Relaxed structures: Fm-3m RbI(100) on Fm-3m RbF(100)

5 cells of RbI(100) on 9 of RbF(100), with [031] along [011]; the film is strained by +2.5% and +2.5% in the plane and −0.2% along its normal. The learned potential PET-MAD placed the film on the substrate, for up to three pairs of terminations. DFT then relaxed up to 6 Å on each side of the interface, with the rest of the substrate held and the rest of the film rigid, and the same atoms of each slab alone.

The interface (63 F, 25 I and 88 Rb atoms), relaxed in r2SCAN+rVV10:
176
Lattice="11.8542 0 0 0 11.8542 0 0 0 48" pbc="T T F"
Rb 0 0.001 6.645
Rb 3.952 0.001 6.645
Rb 7.903 0.001 6.645
Rb 0 3.952 6.645
Rb 3.952 3.952 6.645
Rb 7.903 3.952 6.645
Rb 0 7.904 6.645
Rb 3.952 7.904 6.645
Rb 7.903 7.904 6.645
F 1.975 1.975 6.698
F 5.927 1.975 6.698
F 9.878 1.975 6.698
F 1.975 5.927 6.698
F 5.927 5.927 6.698
F 9.878 5.927 6.698
F 1.975 9.878 6.698
F 5.927 9.878 6.698
F 9.878 9.878 6.698
F 0.001 0.005 9.419
F 3.952 0.005 9.419
F 7.903 0.005 9.419
Rb 1.985 1.984 9.45
Rb 5.937 1.984 9.45
Rb 9.888 1.984 9.45
F 0.001 3.956 9.419
F 3.952 3.956 9.419
F 7.903 3.956 9.419
Rb 1.985 5.936 9.45
Rb 5.937 5.936 9.45
Rb 9.888 5.936 9.45
F 0.001 7.907 9.419
F 3.952 7.907 9.419
F 7.903 7.907 9.419
Rb 1.985 9.887 9.45
Rb 5.937 9.887 9.45
Rb 9.888 9.887 9.45
Rb 0 0 12.245
Rb 3.951 0 12.245
Rb 7.903 0 12.245
F 1.976 1.976 12.245
F 5.927 1.976 12.245
F 9.879 1.976 12.245
Rb 0 3.951 12.245
Rb 3.951 3.951 12.245
Rb 7.903 3.951 12.245
F 1.976 5.927 12.245
F 5.927 5.927 12.245
F 9.879 5.927 12.245
Rb 0 7.903 12.245
Rb 3.951 7.903 12.245
Rb 7.903 7.903 12.245
F 1.976 9.879 12.245
F 5.927 9.879 12.245
F 9.879 9.879 12.245
F 0 0 15.039
F 3.951 0 15.039
F 7.903 0 15.039
Rb 1.976 1.976 15.039
Rb 5.927 1.976 15.039
Rb 9.879 1.976 15.039
F 0 3.951 15.039
F 3.951 3.951 15.039
F 7.903 3.951 15.039
Rb 1.976 5.927 15.039
Rb 5.927 5.927 15.039
Rb 9.879 5.927 15.039
F 0 7.903 15.039
F 3.951 7.903 15.039
F 7.903 7.903 15.039
Rb 1.976 9.879 15.039
Rb 5.927 9.879 15.039
Rb 9.879 9.879 15.039
Rb 0 0 17.833
Rb 3.951 0 17.833
Rb 7.903 0 17.833
F 1.976 1.976 17.833
F 5.927 1.976 17.833
F 9.879 1.976 17.833
Rb 0 3.951 17.833
Rb 3.951 3.951 17.833
Rb 7.903 3.951 17.833
F 1.976 5.927 17.833
F 5.927 5.927 17.833
F 9.879 5.927 17.833
Rb 0 7.903 17.833
Rb 3.951 7.903 17.833
Rb 7.903 7.903 17.833
F 1.976 9.879 17.833
F 5.927 9.879 17.833
F 9.879 9.879 17.833
Rb 5.933 5.926 20.539
F 0.004 -0.001 20.596
F 7.864 0.045 20.64
Rb 1.998 1.96 20.592
Rb 9.899 1.995 20.591
F 0.052 3.999 20.64
F 11.818 7.855 20.637
Rb 1.969 9.863 20.591
Rb 9.867 9.889 20.592
F 4.006 11.811 20.64
Rb 5.882 1.998 20.711
F 7.888 3.917 20.663
F 3.921 3.971 20.663
Rb 9.865 5.874 20.709
Rb 2.006 5.98 20.71
F 3.981 7.94 20.663
F 7.945 7.879 20.662
Rb 5.988 9.858 20.717
F 5.932 5.921 23.125
F 2.035 1.915 23.263
F 9.944 2.031 23.261
F 1.931 9.824 23.264
F 9.828 9.927 23.263
Rb 0.004 11.85 23.328
Rb 7.962 0.085 23.442
Rb 0.095 3.902 23.444
Rb 11.781 7.949 23.439
Rb 3.913 11.769 23.443
Rb 7.788 3.867 23.499
Rb 3.874 4.07 23.499
Rb 7.993 7.771 23.495
Rb 4.089 7.986 23.498
F 5.731 2.001 23.747
F 9.864 5.718 23.741
F 2.016 6.135 23.741
F 6.149 9.85 23.732
Rb 4.967 2.223 26.59
Rb 9.663 4.939 26.586
I 5.963 5.932 26.603
Rb 2.25 6.923 26.586
Rb 6.959 9.638 26.585
I 8.47 1.308 26.816
I 1.339 3.423 26.816
I 10.586 8.438 26.818
I 3.459 10.547 26.821
Rb 0.04 0.002 27.026
I 4.786 2.354 30.304
I 9.535 4.755 30.302
Rb 5.961 5.929 30.304
I 2.386 7.104 30.301
I 7.135 9.504 30.301
Rb 8.325 1.211 30.417
Rb 1.242 3.566 30.417
Rb 10.679 8.293 30.417
Rb 3.597 10.647 30.419
I 0.034 0.002 30.488
Rb 0.036 0.003 34.013
I 8.334 1.188 34.013
Rb 4.778 2.374 34.013
I 1.221 3.559 34.013
Rb 9.519 4.745 34.013
I 5.963 5.93 34.013
Rb 2.407 7.115 34.013
I 10.705 8.301 34.013
Rb 7.149 9.486 34.013
I 3.592 10.672 34.013
I 0.03 0.001 37.664
Rb 8.345 1.196 37.671
I 4.771 2.372 37.664
Rb 1.233 3.567 37.671
I 9.513 4.743 37.664
Rb 5.974 5.938 37.671
I 2.401 7.114 37.664
Rb 10.716 8.309 37.671
I 7.142 9.484 37.664
Rb 3.603 10.679 37.671
Rb 0.037 0.003 41.296
I 8.334 1.186 41.331
Rb 4.779 2.373 41.296
I 1.221 3.557 41.331
Rb 9.521 4.744 41.296
I 5.963 5.928 41.331
Rb 2.408 7.115 41.296
I 10.705 8.299 41.331
Rb 7.15 9.486 41.296
I 3.592 10.67 41.331

The strained slab of Fm-3m RbI(100) alone (25 I and 25 Rb atoms), relaxed in r2SCAN+rVV10:
50
Lattice="11.8542 0 0 0 11.8542 0 0 0 28" pbc="T T F"
Rb 0.002 0.041 6.725
I 8.296 1.222 6.675
Rb 4.739 2.402 6.723
I 1.182 3.598 6.679
Rb 9.48 4.771 6.724
I 5.928 5.96 6.676
Rb 2.376 7.15 6.728
I 10.671 8.334 6.676
Rb 7.122 9.517 6.727
I 3.555 10.707 6.676
Rb 8.337 1.19 10.344
Rb 1.242 3.567 10.347
Rb 5.978 5.938 10.343
Rb 10.714 8.304 10.346
Rb 3.595 10.675 10.346
I 0.037 0.003 10.353
I 4.782 2.379 10.355
I 9.522 4.751 10.354
I 2.42 7.124 10.357
I 7.141 9.495 10.358
Rb 0.039 0.004 14.007
I 8.337 1.19 14.007
Rb 4.781 2.375 14.007
I 1.225 3.56 14.007
Rb 9.523 4.746 14.007
I 5.966 5.931 14.007
Rb 2.41 7.117 14.007
I 10.708 8.302 14.007
Rb 7.152 9.487 14.007
I 3.596 10.673 14.007
I 0.033 0.002 17.657
Rb 8.348 1.197 17.664
I 4.775 2.373 17.657
Rb 1.236 3.568 17.664
I 9.516 4.744 17.657
Rb 5.978 5.939 17.664
I 2.404 7.115 17.657
Rb 10.719 8.31 17.664
I 7.146 9.486 17.657
Rb 3.607 10.681 17.664
Rb 0.04 0.004 21.289
I 8.337 1.188 21.324
Rb 4.782 2.375 21.289
I 1.224 3.558 21.324
Rb 9.524 4.746 21.289
I 5.966 5.929 21.324
Rb 2.411 7.116 21.289
I 10.708 8.3 21.324
Rb 7.153 9.487 21.289
I 3.595 10.671 21.324
